Relaxed structures: I4/mmm TaNi2(110) on Pm-3m HoTl(111)

4 cells of TaNi2(110) on 3 of HoTl(111), with [1-11] along [1-21]; the film is strained by +3.1% and +1.4% in the plane and −1.1% along its normal. The learned potential PET-MAD placed the film on the substrate, for up to three pairs of terminations. DFT then relaxed up to 6 Å on each side of the interface, with the rest of the substrate held and the rest of the film rigid, and the same atoms of each slab alone.

The interface (18 Ho, 48 Ni, 24 Ta and 18 Tl atoms), relaxed in r2SCAN+rVV10:
108
Lattice="0 9.1392 0 -7.9148 -4.5696 0 0 0 38.4" pbc="T T F"
Ho -7.913 -4.568 6.874
Ho -5.275 0.002 6.874
Ho -2.637 4.572 6.874
Tl -7.913 -1.522 7.378
Tl -2.636 -1.522 7.378
Tl -5.274 3.047 7.378
Ho -2.638 1.521 8.765
Ho -5.277 6.091 8.765
Ho 0 6.091 8.765
Tl -7.913 -4.569 9.97
Tl -5.275 0 9.97
Tl -2.637 4.57 9.97
Ho -5.277 3.044 10.97
Ho 0 3.045 10.97
Ho -2.639 7.614 10.97
Tl -5.277 -3.046 12.121
Tl -2.638 1.523 12.121
Tl 0 6.093 12.121
Ho -5.277 0 13.198
Ho 0 0 13.198
Ho -2.638 4.57 13.198
Tl -2.71 -1.55 14.329
Tl -5.268 2.981 14.34
Tl -7.877 -1.514 14.354
Ho -2.566 1.577 15.375
Ho -5.256 5.92 15.434
Ho -0.132 6.101 15.397
Tl -5.288 -0.069 16.19
Tl -0.05 9.082 16.364
Tl -2.701 4.528 16.76
Ho -7.57 -0.977 18.09
Ho -3.392 -1.547 18.21
Ho -4.913 2.257 18.2
Tl -1.895 1.515 18.326
Tl -5.815 5.369 18.429
Tl -0.337 6.6 18.399
Ni -5.185 0.244 20.608
Ta -2.551 4.809 20.595
Ni -7.831 -4.334 20.7
Ta -6.465 -2.026 20.747
Ni -7.776 0.224 20.681
Ta -2.602 0.234 20.749
Ni -3.825 2.482 20.701
Ni -1.18 2.551 20.672
Ni -1.328 7.133 20.713
Ni -3.873 -2.067 20.779
Ta -6.552 2.55 20.774
Ni -5.095 4.681 20.786
Ni -7.346 -3.078 22.837
Ni -6.038 -0.784 22.849
Ta -4.646 1.427 22.841
Ni -2.088 1.492 22.841
Ta -0.694 3.736 22.83
Ni -3.377 3.786 22.771
Ni -2.088 6.019 22.776
Ni -3.397 -0.805 22.903
Ni -7.367 1.497 22.861
Ni -6.027 3.756 22.907
Ta -4.637 5.988 22.897
Ta -0.681 8.312 22.855
Ni -7.785 -4.362 25.033
Ta -6.533 -2.04 25.033
Ni -7.787 0.202 25.035
Ni -5.144 0.206 25.034
Ta -2.565 0.247 25.044
Ta -6.532 2.515 25.049
Ni -3.836 2.501 25.004
Ni -1.188 2.492 25.028
Ta -2.565 4.803 25.021
Ni -1.206 7.057 25.011
Ni -3.824 -2.084 25.059
Ni -5.15 4.775 25.06
Ni -7.229 -3.156 27.214
Ni -5.923 -0.876 27.214
Ni -3.272 -0.871 27.214
Ni -7.229 1.413 27.214
Ta -4.599 1.411 27.214
Ni -1.966 1.409 27.214
Ni -5.923 3.693 27.214
Ni -3.272 3.698 27.214
Ta -0.642 3.696 27.214
Ta -4.599 5.98 27.214
Ni -1.966 5.978 27.214
Ta -0.642 8.265 27.214
Ta -6.582 -2.012 29.4
Ni -3.959 -2.032 29.408
Ni -5.254 0.297 29.411
Ta -2.625 0.273 29.4
Ni -0.001 0.253 29.408
Ni -3.959 2.538 29.408
Ta -6.582 2.558 29.4
Ni -1.297 2.581 29.411
Ta -2.625 4.843 29.4
Ni -0.001 4.823 29.408
Ni -5.254 4.866 29.411
Ni -1.297 7.151 29.411
Ni -7.223 -3.133 31.496
Ni -5.933 -0.898 31.496
Ni -3.266 -0.848 31.496
Ni -7.223 1.437 31.496
Ta -4.601 1.415 31.532
Ni -1.976 1.387 31.496
Ni -5.933 3.672 31.496
Ni -3.266 3.722 31.496
Ta -0.643 3.7 31.532
Ta -4.601 5.985 31.532
Ni -1.976 5.957 31.496
Ta -0.643 8.27 31.532

The strained slab of I4/mmm TaNi2(110) alone (48 Ni and 24 Ta atoms), relaxed in r2SCAN+rVV10:
72
Lattice="0 9.1392 0 -7.9148 -4.5696 0 0 0 24" pbc="T T F"
Ta -6.688 -1.996 6.564
Ni -4.09 -1.997 6.646
Ni -5.388 0.324 6.646
Ta -2.731 0.289 6.564
Ni -0.132 0.288 6.646
Ta -6.688 2.574 6.564
Ni -4.09 2.573 6.646
Ni -1.431 2.609 6.646
Ni -5.388 4.893 6.646
Ta -2.731 4.859 6.564
Ni -0.132 4.858 6.646
Ni -1.431 7.178 6.646
Ni -7.184 -3.193 8.701
Ni -5.898 -0.968 8.701
Ni -3.226 -0.909 8.701
Ni -1.941 1.317 8.701
Ni -7.184 1.376 8.701
Ta -4.626 1.383 8.727
Ni -5.898 3.601 8.701
Ni -3.227 3.661 8.701
Ta -0.668 3.668 8.727
Ni -1.941 5.886 8.701
Ta -4.626 5.953 8.727
Ta -0.668 8.237 8.727
Ta -6.706 -1.986 10.91
Ni -4.137 -1.941 10.905
Ni -5.462 0.336 10.904
Ta -2.749 0.298 10.91
Ni -0.18 0.344 10.905
Ta -6.706 2.583 10.91
Ni -4.137 2.628 10.905
Ni -1.504 2.621 10.904
Ni -5.461 4.905 10.904
Ta -2.749 4.868 10.91
Ni -0.18 4.914 10.905
Ni -1.504 7.19 10.904
Ni -7.281 -3.172 13.084
Ni -5.975 -0.892 13.084
Ni -3.323 -0.888 13.084
Ni -7.281 1.397 13.084
Ta -4.65 1.395 13.085
Ni -2.017 1.392 13.084
Ni -5.975 3.677 13.084
Ni -3.323 3.682 13.084
Ta -0.693 3.679 13.085
Ta -4.65 5.964 13.085
Ni -2.017 5.962 13.084
Ta -0.693 8.249 13.085
Ta -6.634 -2.028 15.271
Ni -4.01 -2.048 15.278
Ni -0.053 0.237 15.278
Ni -5.306 0.28 15.281
Ta -2.676 0.257 15.271
Ta -6.634 2.542 15.271
Ni -4.01 2.522 15.278
Ni -1.348 2.565 15.281
Ta -2.676 4.827 15.271
Ni -0.053 4.807 15.278
Ni -5.306 4.85 15.281
Ni -1.348 7.135 15.281
Ni -7.274 -3.149 17.366
Ni -5.985 -0.914 17.367
Ni -3.317 -0.864 17.366
Ni -7.274 1.421 17.366
Ta -4.652 1.399 17.402
Ni -2.027 1.371 17.367
Ni -5.985 3.656 17.367
Ni -3.317 3.706 17.366
Ta -0.695 3.684 17.402
Ni -2.027 5.941 17.367
Ta -4.652 5.969 17.402
Ta -0.695 8.254 17.402

The interface (18 Ho, 48 Ni, 24 Ta and 18 Tl atoms), relaxed in r2SCAN+rVV10:
108
Lattice="0 9.1392 0 -7.9148 -4.5696 0 0 0 38.4" pbc="T T F"
Tl -2.638 -1.517 6.865
Tl -5.276 3.053 6.865
Tl 0 3.052 6.865
Ho -5.277 -3.045 7.827
Ho -2.638 1.524 7.827
Ho 0 6.094 7.827
Tl -5.28 0 8.707
Tl -0.004 0 8.707
Tl -2.642 4.57 8.707
Ho -2.641 -1.525 10.068
Ho -5.279 3.045 10.068
Ho -0.003 3.045 10.068
Tl -5.276 -3.044 11.121
Tl -2.638 1.525 11.121
Tl 0.001 6.095 11.121
Ho -5.277 0 12.243
Ho 0 0 12.243
Ho -2.638 4.57 12.243
Tl -2.638 -1.523 13.32
Tl -5.277 3.046 13.32
Tl 0 3.046 13.32
Ho -0.09 6.007 14.396
Ho -2.713 1.518 14.51
Ho -5.204 6.066 14.667
Tl -5.407 -0.12 15.44
Tl -0.054 0.175 15.374
Tl -2.481 4.501 15.484
Ho -5.655 2.871 16.285
Ho -2.215 7.408 16.965
Tl -2.116 1.358 17.503
Tl -4.995 -2.492 17.844
Ho -0.01 3.547 17.879
Tl -7.744 1.84 18.427
Ho -3.461 4.016 18.369
Ho -7.294 4.814 18.442
Ho -4.814 0.502 18.463
Ni -3.311 -1.782 20.445
Ta -1.944 0.538 20.512
Ni -0.645 2.824 20.521
Ta -5.881 -1.813 20.596
Ni -7.087 0.441 20.61
Ta -5.856 2.802 20.635
Ni -4.635 5.086 20.595
Ta -1.776 5.172 20.596
Ni -3.258 2.805 20.717
Ni -0.679 7.517 20.667
Ni -7.263 -3.964 20.887
Ni -4.531 0.508 20.89
Ni -2.395 -0.735 22.636
Ni -1.068 1.528 22.734
Ni -2.342 3.871 22.747
Ta -3.739 6.171 22.733
Ni -5.041 -0.779 22.849
Ta -7.708 -0.74 22.771
Ni -6.275 1.53 22.756
Ni -5.008 3.827 22.754
Ni -1.003 6.095 22.769
Ni -6.265 -3.027 22.874
Ta -3.715 1.61 22.873
Ta -7.726 3.846 22.853
Ni -3.194 -1.779 24.934
Ni -7.176 0.508 24.946
Ni -4.531 5.088 24.944
Ni -7.182 -4.056 25.005
Ta -5.792 -1.803 24.995
Ni -4.532 0.519 24.995
Ta -1.832 0.463 24.958
Ta -5.794 2.768 24.972
Ni -3.198 2.812 24.992
Ni -0.578 2.786 24.956
Ta -1.841 5.051 24.963
Ni -0.575 7.348 24.994
Ni -6.384 -2.982 27.153
Ta -7.711 -0.7 27.153
Ni -5.078 -0.702 27.153
Ni -2.427 -0.698 27.153
Ni -6.384 1.587 27.153
Ta -3.754 1.585 27.153
Ni -1.121 1.583 27.153
Ta -7.711 3.87 27.153
Ni -5.078 3.867 27.153
Ni -2.427 3.872 27.153
Ta -3.754 6.154 27.153
Ni -1.121 6.152 27.153
Ta -5.737 -1.838 29.339
Ni -7.071 0.427 29.347
Ta -1.78 0.447 29.339
Ni -4.409 0.471 29.35
Ta -5.737 2.732 29.339
Ni -3.113 2.712 29.347
Ni -0.452 2.755 29.35
Ni -7.071 4.997 29.347
Ni -4.409 5.04 29.35
Ta -1.78 5.016 29.339
Ni -3.113 7.281 29.347
Ni -0.452 7.325 29.35
Ni -6.378 -2.959 31.434
Ni -5.088 -0.724 31.435
Ni -2.42 -0.674 31.434
Ni -6.378 1.611 31.434
Ni -1.131 1.561 31.435
Ni -5.088 3.846 31.435
Ni -2.42 3.896 31.434
Ni -1.131 6.131 31.435
Ta -7.713 -0.696 31.471
Ta -3.756 1.589 31.471
Ta -7.713 3.874 31.471
Ta -3.756 6.159 31.471
